Crystal record: MgSbS2Cl (C2/m)

MgSbS2Cl was built from MgSbSe2Br (C2/m; itself a constructed crystal) by replacing Se by S, then replacing Br by Cl.

We optimised the atoms and lattice with plane-wave HSE06 in our DFT code, keeping the symmetry. For comparison we relaxed it with r2SCAN (our DFT code), the machine-learned potential PET-OMAD-S and SCAN (VASP).

Computing times, on virtual CPUs of a shared AMD EPYC server
Method | k-points | One run
HSE06 (our DFT code) | 7×7×3 | 48 s on 4 CPUs
r2SCAN (our DFT code) | 7×7×3 | 78 s on 1 CPU
SCAN (VASP) | 7×7×3 | not given
mBEEF (VASP) | 7×7×3 | not given
RS-DDH (VASP) | 4×4×2 | not given
PET-OMAD-S | n/a | under 1 s on 1 CPU
One run is the wall time to compute the 10-atom cell from scratch, at fixed geometry with those k-points, plus any analysis of its bands, orbitals and charges, which differs between methods. One run of RS-DDH (VASP) leaves out the run for its permittivity.

Spin-orbit coupling is left out of the properties listed below, though the crystal holds Sb. The formation energy's elemental references include the S8 molecule.

The crystal is monoclinic, C2/m (No. 12), with a = 12.652 Å, b = 3.758 Å, c = 9.711 Å, β = 90.1°. Its sites are Mg 2a (0, 0, 0), 2c (0, 0, 1/2); S 4i (0.0751, 0, 0.756), 4i (0.6388, 0, 0.045); Cl 4i (0.3786, 0, 0.563); Sb 4i (0.2930, 0, 0.191). Sb has 5 S at 2.45 to 3.05 Å.

At 0 K, HSE06 finds no imaginary vibration at the zone centre.

Property | Method and value
Band gap (eV) | HSE06 gives 2.72, r2SCAN gives 2.29, SCAN gives 2.24
Formation energy (eV/atom) | HSE06 gives −1.059, r2SCAN gives −1.156, PET-OMAD-S gives −1.019, SCAN gives −1.136
Volume per atom (Å³) | HSE06 gives 23.09, r2SCAN gives 22.90, PET-OMAD-S gives 21.86, SCAN gives 22.58
Bulk modulus (GPa) | PET-OMAD-S gives 36
Harmonic-mean hole mass (m_e) | r2SCAN gives 1.88, SCAN gives 1.84
Shear modulus (GPa) | PET-OMAD-S gives 24
Debye temperature from elasticity (K) | PET-OMAD-S gives 297

In HSE06 the gap is indirect.